Relaxed structures: P4/nmm SrHCl(001) on Pm-3m BaSnO3(100)

1 cell of SrHCl(001) on 1 of BaSnO3(100), with [010] along [010]; the film is strained by +0.9% and +0.9% in the plane and −0.9% along its normal. The learned potential PET-MAD placed the film on the substrate, for up to three pairs of terminations. DFT then relaxed up to 6 Å on each side of the interface, with the rest of the substrate held and the rest of the film rigid, and the same atoms of each slab alone.

The interface (5 Ba, 6 Cl, 6 H, 15 O, 5 Sn and 6 Sr atoms), relaxed in r2SCAN+rVV10:
43
Lattice="4.1233 0 0 0 4.1233 0 0 0 53.76" pbc="T T F"
O 2.059 2.06 7.242
Ba 0.001 4.122 7.366
O 0 2.06 9.302
Sn 2.061 2.059 9.281
O 2.062 4.122 9.303
O 2.061 2.062 11.352
Ba 4.121 4.12 11.381
O 2.062 0 13.415
O 0 2.062 13.415
Sn 2.062 2.062 13.415
Ba 0 0 15.477
O 2.062 2.062 15.477
O 2.062 0 17.538
O 0 2.062 17.538
Sn 2.062 2.062 17.538
Ba 0 0 19.6
O 2.062 2.062 19.6
O 2.061 0.001 21.661
O 0 2.063 21.661
Sn 2.061 2.063 21.651
O 2.061 2.064 23.705
Ba 4.122 0.001 23.767
Sn 2.06 2.064 25.722
O 2.06 0.003 25.803
O 4.122 2.063 25.804
Cl 2.057 2.069 28.305
Sr 4.119 0.008 28.972
H 2.056 0.009 30.414
H 4.118 2.072 30.414
Sr 2.055 2.072 31.811
Cl 4.116 0.013 32.829
Cl 2.054 2.074 34.866
Sr 4.116 0.013 35.891
H 2.054 0.013 37.286
H 4.116 2.074 37.286
Sr 2.054 2.074 38.681
Cl 4.116 0.013 39.706
Cl 2.054 2.074 41.743
Sr 4.108 0.014 42.782
H 2.05 0.013 44.159
H 4.111 2.077 44.16
Sr 2.051 2.078 45.546
Cl 4.111 0.019 46.644

The strained slab of P4/nmm SrHCl(001) alone (6 Cl, 6 H and 6 Sr atoms), relaxed in r2SCAN+rVV10:
18
Lattice="4.1233 0 0 0 4.1233 0 0 0 32" pbc="T T F"
Cl 2.047 2.093 6.64
Sr 4.11 0.031 7.737
H 2.045 0.03 9.126
H 4.109 2.09 9.126
Sr 2.047 2.091 10.506
Cl 4.107 0.027 11.545
Cl 2.046 2.089 13.582
Sr 4.107 0.027 14.607
H 2.046 0.027 16.002
H 4.107 2.089 16.002
Sr 2.046 2.089 17.397
Cl 4.107 0.027 18.422
Cl 2.046 2.089 20.459
Sr 4.1 0.028 21.498
H 2.041 0.028 22.875
H 4.102 2.092 22.876
Sr 2.043 2.092 24.262
Cl 4.103 0.034 25.36

The interface (5 Ba, 6 Cl, 6 H, 15 O, 5 Sn and 6 Sr atoms), relaxed in r2SCAN+rVV10:
43
Lattice="4.1233 0 0 0 4.1233 0 0 0 53.76" pbc="T T F"
O 4.122 2.059 6.943
O 2.064 4.122 6.942
Sn 2.06 2.06 6.961
Ba 4.122 4.12 8.934
O 2.062 2.061 8.987
O 0.001 2.061 11.043
Sn 2.062 2.06 11.049
O 2.064 4.122 11.044
Ba 0 0 13.104
O 2.062 2.062 13.104
O 2.062 0 15.165
O 0 2.062 15.165
Sn 2.062 2.062 15.165
Ba 0 0 17.227
O 2.062 2.062 17.227
O 2.062 0 19.289
O 0 2.062 19.289
Sn 2.062 2.062 19.289
Ba 0 0 21.321
O 2.062 2.062 21.348
O 2.061 0 23.381
O 0 2.062 23.38
Sn 2.061 2.062 23.425
Ba 4.123 0.001 25.285
O 2.062 2.061 25.48
Cl 4.122 4.119 28.386
Sr 2.06 2.058 29.279
H 4.122 2.058 30.675
H 2.06 4.119 30.675
Sr 4.122 4.119 32.055
Cl 2.06 2.058 33.078
Cl 4.122 4.119 35.115
Sr 2.06 2.058 36.14
H 4.122 2.058 37.535
H 2.06 4.119 37.535
Sr 4.122 4.119 38.931
Cl 2.06 2.058 39.955
Cl 4.122 4.119 41.992
Sr 2.053 2.059 43.031
H 4.117 2.058 44.408
H 2.055 4.122 44.409
Sr 4.119 4.122 45.795
Cl 2.055 2.064 46.893
